Relaxed structures: Fm-3m PbS(110) on I-42d CuInS2(101)

4 cells of PbS(110) on 3 of CuInS2(101), with [1-11] along [1-3-1]; the film is strained by +4.2% and −1.9% in the plane and +0.5% along its normal. The learned potential PET-MAD placed the film on the substrate, for up to three pairs of terminations. DFT then relaxed up to 6 Å on each side of the interface, with the rest of the substrate held and the rest of the film rigid, and the same atoms of each slab alone.

The interface (30 Cu, 30 In, 44 Pb and 104 S atoms), relaxed in r2SCAN+rVV10:
208
Lattice="8.2456 6.1944 0 -8.2456 6.1944 0 0 0 60.48" pbc="T T F"
S 1.465 2.058 6.908
S -1.284 8.253 6.908
S 4.213 8.253 6.908
Cu -0.006 0.662 7.545
Cu -2.754 6.857 7.545
Cu 2.743 6.857 7.545
Cu 0.31 3.42 8.196
Cu -2.439 9.614 8.196
Cu 3.059 9.614 8.196
S -4.255 5.568 8.375
S 1.242 5.568 8.375
S 6.739 5.568 8.375
In -5.601 7.635 8.956
In -0.104 7.635 8.956
In 5.393 7.635 8.956
S -1.273 3.237 9.739
S 4.224 3.237 9.739
S 1.476 9.432 9.739
In -2.747 5.154 10.324
In 2.75 5.154 10.324
In 0.001 11.348 10.324
S -6.851 7.053 11.063
S -1.354 7.053 11.063
S 4.143 7.053 11.063
Cu 0.013 2.629 11.546
Cu -2.736 8.823 11.546
Cu 2.762 8.823 11.546
S -4.282 4.486 12.158
S 1.215 4.486 12.158
S -1.534 10.68 12.158
Cu -5.497 6.339 12.773
Cu 0 6.339 12.773
Cu 5.497 6.339 12.773
S -1.374 1.927 13.246
S -4.123 8.122 13.246
S 1.374 8.122 13.246
In -2.748 3.852 14.005
In 2.748 3.852 14.005
In 0 10.046 14.005
S -6.712 5.705 14.621
S -1.215 5.705 14.621
S 4.282 5.705 14.621
In 0 1.364 15.237
In -2.748 7.559 15.237
In 2.748 7.559 15.237
S -4.123 3.289 15.995
S 1.374 3.289 15.995
S -1.374 9.483 15.995
Cu -5.497 5.071 16.468
Cu 0 5.071 16.468
Cu 5.497 5.071 16.468
S -4.282 6.925 17.084
S 1.215 6.925 17.084
S 6.712 6.925 17.084
Cu -2.748 2.584 17.7
Cu 2.748 2.584 17.7
Cu 0 8.778 17.7
S -1.374 4.367 18.172
S 4.123 4.367 18.172
S 1.374 10.561 18.172
In 0 0.097 18.931
In -2.748 6.291 18.931
In 2.749 6.291 18.931
S 1.534 1.95 19.547
S -1.215 8.144 19.547
S 4.282 8.144 19.547
In 0 3.803 20.163
In -2.748 9.998 20.163
In 2.748 9.998 20.163
S -4.123 5.728 20.922
S 1.374 5.728 20.922
S 6.871 5.728 20.922
Cu -5.497 7.51 21.394
Cu 0 7.51 21.394
Cu 5.497 7.51 21.394
S -1.534 3.17 22.01
S 3.963 3.17 22.01
S 1.215 9.364 22.01
Cu -2.748 5.023 22.626
Cu 2.748 5.023 22.626
Cu 0 11.217 22.626
S -6.871 6.806 23.099
S -1.374 6.806 23.099
S 4.123 6.806 23.099
In 0 2.536 23.858
In -2.748 8.73 23.858
In 2.748 8.73 23.858
S -3.963 4.389 24.473
S 1.534 4.389 24.473
S -1.215 10.584 24.473
In -5.497 6.243 25.089
In 0 6.243 25.089
In 5.497 6.243 25.089
S -1.367 1.975 25.867
S 1.389 8.135 25.86
S -4.131 8.173 25.852
Cu -2.809 3.707 26.35
Cu -0.006 9.909 26.32
Cu 2.697 3.727 26.369
S -7.099 5.639 26.871
S -1.557 5.581 26.874
S 3.963 5.586 26.932
Cu -2.748 7.437 27.533
Cu 0.014 1.326 27.597
Cu 2.659 7.363 27.644
S 4.033 9.17 28.013
S -1.294 9.15 28.072
S 1.417 3.066 28.186
In -5.499 5 28.629
In 5.701 5.04 28.594
In -0.061 4.979 28.748
S -4 6.816 29.351
S 1.513 6.726 29.544
S 7.024 6.931 29.462
In -2.91 2.421 30.102
In 2.98 2.565 30.087
In 0.04 8.635 30.155
S -1.903 4.649 30.343
S 1.242 10.775 30.551
S 4.652 4.324 30.694
S 3.788 8.38 32.042
Pb -4.914 5.422 32.388
Pb 7.343 5.665 32.357
Pb 3.059 5.758 32.4
S -0.884 8.23 32.438
S -5.372 8.211 32.539
Pb -0.706 5.305 32.72
S -0.788 2.203 32.781
S 5.172 5.331 34.346
S 1.228 11.368 34.347
Pb -3.065 8.675 34.35
Pb -2.902 2.311 34.47
S -2.842 5.271 34.47
Pb 1.147 8.612 34.525
Pb 1.126 2.208 34.721
S 1.25 5.06 34.839
S -0.818 8.688 36.488
Pb -4.945 5.305 36.729
Pb -0.835 5.311 36.709
Pb 3.27 5.332 36.692
Pb -0.886 11.544 36.737
S -0.924 2.419 36.812
S -4.839 8.672 36.779
S 3.197 8.719 36.787
Pb -2.912 2.319 38.806
Pb 1.211 2.319 38.806
S -7.035 5.416 38.806
S -2.912 5.416 38.806
S 1.21 5.416 38.806
S 5.333 5.416 38.806
Pb -2.912 8.513 38.806
Pb 1.21 8.513 38.806
S -0.851 2.319 40.918
Pb -4.974 5.416 40.918
Pb -0.851 5.416 40.918
Pb 3.272 5.416 40.918
S -4.974 8.513 40.918
S -0.851 8.513 40.918
S 3.272 8.513 40.918
Pb -0.851 11.61 40.918
Pb -2.912 2.319 43.03
Pb 1.211 2.319 43.03
S -7.035 5.416 43.03
S -2.912 5.416 43.03
S 1.21 5.416 43.03
S 5.333 5.416 43.03
Pb -2.912 8.513 43.03
Pb 1.21 8.513 43.03
S -0.851 2.319 45.142
Pb -4.974 5.416 45.142
Pb -0.851 5.416 45.142
Pb 3.272 5.416 45.142
S -4.974 8.513 45.142
S -0.851 8.513 45.142
S 3.272 8.513 45.142
Pb -0.851 11.61 45.142
Pb -2.912 2.319 47.255
Pb 1.211 2.319 47.255
S -7.035 5.416 47.255
S -2.912 5.416 47.255
S 1.21 5.416 47.255
S 5.333 5.416 47.255
Pb -2.912 8.513 47.255
Pb 1.21 8.513 47.255
S -0.851 2.083 49.268
Pb -4.972 5.575 49.295
Pb -0.849 5.575 49.295
Pb 3.274 5.575 49.295
Pb 7.397 5.575 49.295
S -4.974 8.278 49.268
S -0.851 8.278 49.268
S 3.271 8.278 49.268
Pb -2.918 2.46 51.626
Pb 1.205 2.46 51.626
Pb -2.918 8.654 51.626
Pb 1.205 8.654 51.626
S -7.029 5.596 51.7
S -2.906 5.596 51.7
S 1.217 5.596 51.7
S 5.339 5.596 51.7
S -0.858 2.274 53.478
Pb -4.967 5.809 53.546
Pb -0.844 5.809 53.546
Pb 3.279 5.809 53.546
Pb 7.401 5.809 53.546
S -4.981 8.468 53.478
S -0.858 8.468 53.478
S 3.265 8.468 53.478

The strained slab of Fm-3m PbS(110) alone (44 Pb and 44 S atoms), relaxed in r2SCAN+rVV10:
88
Lattice="8.2456 6.1944 0 -8.2456 6.1944 0 0 0 34.56" pbc="T T F"
Pb -0.861 4.929 6.783
Pb -4.984 5.482 6.792
Pb 3.262 5.481 6.792
Pb -0.862 11.123 6.783
S -0.861 2.286 6.851
S -4.983 8.168 6.873
S 3.262 8.167 6.873
S -0.861 8.48 6.851
S -2.93 5.167 8.623
S 1.208 5.167 8.622
S 5.315 5.167 8.623
S 1.208 11.362 8.622
Pb 1.201 2.135 8.713
Pb -2.922 8.33 8.714
Pb 1.201 8.33 8.712
Pb 5.324 8.33 8.713
S 3.262 2.545 11.043
Pb -4.985 5.231 11.008
Pb 3.261 5.23 11.008
Pb -0.861 5.257 11.033
S 3.262 8.739 11.043
Pb -0.861 11.451 11.033
S -0.861 2.547 11.069
S -0.861 8.742 11.069
Pb -2.923 2.316 13.057
Pb 1.2 2.316 13.057
S -7.046 5.414 13.057
S -2.923 5.414 13.057
S 1.2 5.414 13.057
S 5.323 5.414 13.057
Pb -2.923 8.511 13.057
Pb 1.2 8.511 13.057
S -0.861 2.316 15.17
Pb -4.984 5.414 15.17
Pb -0.861 5.414 15.17
Pb 3.261 5.414 15.17
S -4.984 8.511 15.17
S -0.861 8.511 15.17
S 3.261 8.511 15.17
Pb -0.861 11.608 15.17
Pb -2.923 2.316 17.282
Pb 1.2 2.316 17.282
S -7.046 5.414 17.282
S -2.923 5.414 17.282
S 1.2 5.414 17.282
S 5.323 5.414 17.282
Pb -2.923 8.511 17.282
Pb 1.2 8.511 17.282
S -0.861 2.316 19.394
Pb -4.984 5.414 19.394
Pb -0.861 5.414 19.394
Pb 3.261 5.414 19.394
S -4.984 8.511 19.394
S -0.861 8.511 19.394
S 3.261 8.511 19.394
Pb -0.861 11.608 19.394
Pb -2.923 2.316 21.506
Pb 1.2 2.316 21.506
S -7.046 5.414 21.506
S -2.923 5.414 21.506
S 1.2 5.414 21.506
S 5.323 5.414 21.506
Pb -2.923 8.511 21.506
Pb 1.2 8.511 21.506
S -0.862 2.081 23.519
Pb -4.982 5.573 23.546
Pb -0.859 5.573 23.546
Pb 3.263 5.573 23.546
Pb 7.386 5.573 23.546
S -4.985 8.275 23.519
S -0.862 8.275 23.519
S 3.261 8.275 23.519
Pb -2.929 2.458 25.877
Pb 1.194 2.458 25.877
Pb -2.929 8.652 25.877
Pb 1.194 8.652 25.877
S -7.039 5.594 25.951
S -2.917 5.594 25.951
S 1.206 5.594 25.951
S 5.329 5.594 25.951
S -0.868 2.271 27.729
S -4.991 8.466 27.729
S -0.869 8.466 27.729
S 3.254 8.466 27.729
Pb -4.978 5.807 27.797
Pb -0.855 5.807 27.797
Pb 3.268 5.807 27.797
Pb 7.391 5.807 27.797

The interface (30 Cu, 30 In, 44 Pb and 104 S atoms), relaxed in r2SCAN+rVV10:
208
Lattice="8.2456 6.1944 0 -8.2456 6.1944 0 0 0 60.48" pbc="T T F"
S -4.144 5.666 6.807
S 1.353 5.666 6.807
S 6.85 5.666 6.807
S -1.138 3.288 8.008
S 4.359 3.288 8.008
S 1.611 9.483 8.008
In -5.107 7.411 8.092
In 0.39 7.411 8.092
In 5.887 7.411 8.092
In -2.731 5.019 8.672
In 2.766 5.019 8.672
In 0.017 11.214 8.672
S -6.98 7.021 9.59
S -1.483 7.021 9.59
S 4.014 7.021 9.59
Cu -0.102 2.672 9.948
Cu -2.851 8.867 9.948
Cu 2.646 8.867 9.948
S -4.26 4.461 10.591
S 1.237 4.461 10.591
S -1.512 10.655 10.591
Cu -5.479 6.309 11.194
Cu 0.018 6.309 11.194
Cu 5.515 6.309 11.194
S -1.388 1.922 11.703
S -4.137 8.117 11.703
S 1.36 8.117 11.703
In -2.748 3.852 12.451
In 2.748 3.852 12.451
In 0 10.046 12.451
S -6.712 5.705 13.067
S -1.215 5.705 13.067
S 4.282 5.705 13.067
In 0 1.364 13.683
In -2.748 7.559 13.683
In 2.748 7.559 13.683
S -4.123 3.289 14.442
S 1.374 3.289 14.442
S -1.374 9.483 14.442
Cu -5.497 5.071 14.915
Cu 0 5.071 14.915
Cu 5.497 5.071 14.915
S -4.282 6.925 15.53
S 1.215 6.925 15.53
S 6.712 6.925 15.53
Cu -2.748 2.584 16.146
Cu 2.748 2.584 16.146
Cu 0 8.778 16.146
S -1.374 4.367 16.619
S 4.123 4.367 16.619
S 1.374 10.561 16.619
In 0 0.097 17.378
In -2.748 6.291 17.378
In 2.749 6.291 17.378
S 1.534 1.95 17.993
S -1.215 8.144 17.993
S 4.282 8.144 17.993
In 0 3.803 18.609
In -2.748 9.998 18.609
In 2.748 9.998 18.609
S -4.123 5.728 19.368
S 1.374 5.728 19.368
S 6.871 5.728 19.368
Cu -5.497 7.51 19.841
Cu 0 7.51 19.841
Cu 5.497 7.51 19.841
S -1.534 3.17 20.457
S 3.963 3.17 20.457
S 1.215 9.364 20.457
Cu -2.748 5.023 21.072
Cu 2.748 5.023 21.072
Cu 0 11.217 21.072
S -6.871 6.806 21.545
S -1.374 6.806 21.545
S 4.123 6.806 21.545
In 0 2.536 22.304
In -2.748 8.73 22.304
In 2.748 8.73 22.304
S -3.963 4.389 22.92
S 1.534 4.389 22.92
S -1.215 10.584 22.92
In -5.497 6.243 23.536
In 0 6.243 23.536
In 5.497 6.243 23.536
S -1.374 1.972 24.294
S -4.123 8.167 24.294
S 1.374 8.167 24.294
Cu -2.748 3.755 24.767
Cu 2.748 3.755 24.767
Cu 0 9.95 24.767
S -7.031 5.609 25.383
S -1.534 5.609 25.383
S 3.963 5.609 25.383
Cu 0.045 1.302 25.972
Cu 2.724 7.447 26.032
Cu -2.751 7.468 26.009
S 4.123 9.231 26.443
S 1.419 3.063 26.495
S -1.351 9.226 26.495
In -5.575 4.872 27.245
In 0.043 4.988 27.19
In 5.51 4.951 27.215
S -4.096 6.796 27.757
S 7.08 6.796 27.799
S 1.437 6.916 27.879
In -2.678 2.483 28.387
In 2.775 2.54 28.537
In -0.199 8.674 28.659
S -1.325 4.412 29.181
Cu -2.522 6.262 29.214
Cu 3.149 6.427 29.175
S 4.193 4.464 29.263
Cu -7.857 6.36 29.332
S 1.367 10.541 29.318
S 4.248 7.999 30.307
S -1.906 8.069 30.328
S 1.329 1.861 30.413
Cu 2.96 9.783 30.693
Cu -0.038 3.548 30.856
Cu -2.863 9.999 31.267
Pb -0.912 0.934 32.541
Pb -4.904 7.304 32.504
S -0.931 10.634 32.497
S 3.539 4.202 32.674
S -4.916 4.495 32.671
S -0.647 4.52 32.73
Pb -0.617 7.278 32.743
Pb 3.308 6.938 32.826
S 1.252 1.099 34.404
Pb -2.842 4.211 34.543
Pb 1.289 10.489 34.546
S -2.724 7.332 34.552
S 5.408 7.333 34.571
Pb 1.312 4.127 34.675
Pb -2.755 10.313 34.669
S 1.389 7.259 34.88
S -0.721 4.414 36.83
S -4.886 4.502 36.757
Pb -0.709 7.221 36.829
Pb -0.743 1.06 36.877
S 3.417 4.444 36.89
Pb 3.384 7.239 36.872
Pb -4.825 7.26 36.851
S -0.685 10.69 36.896
S 1.349 1.191 38.917
Pb -2.774 4.288 38.917
Pb 1.349 4.288 38.917
Pb 5.471 4.288 38.917
S -2.774 7.386 38.917
S 1.348 7.386 38.917
S 5.471 7.386 38.917
Pb 1.349 10.483 38.917
Pb -0.713 1.191 41.029
S -4.836 4.288 41.029
S -0.713 4.288 41.029
S 3.41 4.288 41.029
Pb -4.836 7.386 41.029
Pb -0.713 7.386 41.029
Pb 3.41 7.386 41.029
S -0.713 10.483 41.029
S 1.349 1.191 43.141
Pb -2.774 4.288 43.141
Pb 1.349 4.288 43.141
Pb 5.471 4.288 43.141
S -2.774 7.386 43.141
S 1.348 7.386 43.141
S 5.471 7.386 43.141
Pb 1.349 10.483 43.141
Pb -0.713 1.191 45.253
S -4.836 4.288 45.253
S -0.713 4.288 45.253
S 3.41 4.288 45.253
Pb -4.836 7.386 45.253
Pb -0.713 7.386 45.253
Pb 3.41 7.386 45.253
S -0.713 10.483 45.253
S 1.349 1.191 47.365
Pb -2.774 4.288 47.365
Pb 1.349 4.288 47.365
Pb 5.471 4.288 47.365
S -2.774 7.386 47.365
S 1.348 7.386 47.365
S 5.471 7.386 47.365
Pb 1.349 10.483 47.365
Pb -0.711 1.35 49.406
S -4.836 4.053 49.379
S -0.714 4.053 49.379
S 3.409 4.053 49.379
Pb -4.834 7.545 49.406
Pb -0.711 7.545 49.406
Pb 3.412 7.545 49.406
S -0.714 10.248 49.379
Pb -2.78 4.43 51.737
Pb 1.343 4.43 51.737
Pb 5.465 4.43 51.737
Pb 1.343 10.624 51.737
S 1.355 1.371 51.81
S -2.768 7.566 51.81
S 1.355 7.566 51.81
S 5.477 7.566 51.81
S -4.843 4.243 53.589
S -0.72 4.243 53.589
S 3.403 4.243 53.589
S -0.72 10.438 53.589
Pb -0.706 1.585 53.657
Pb -4.829 7.779 53.657
Pb -0.706 7.779 53.657
Pb 3.417 7.779 53.657
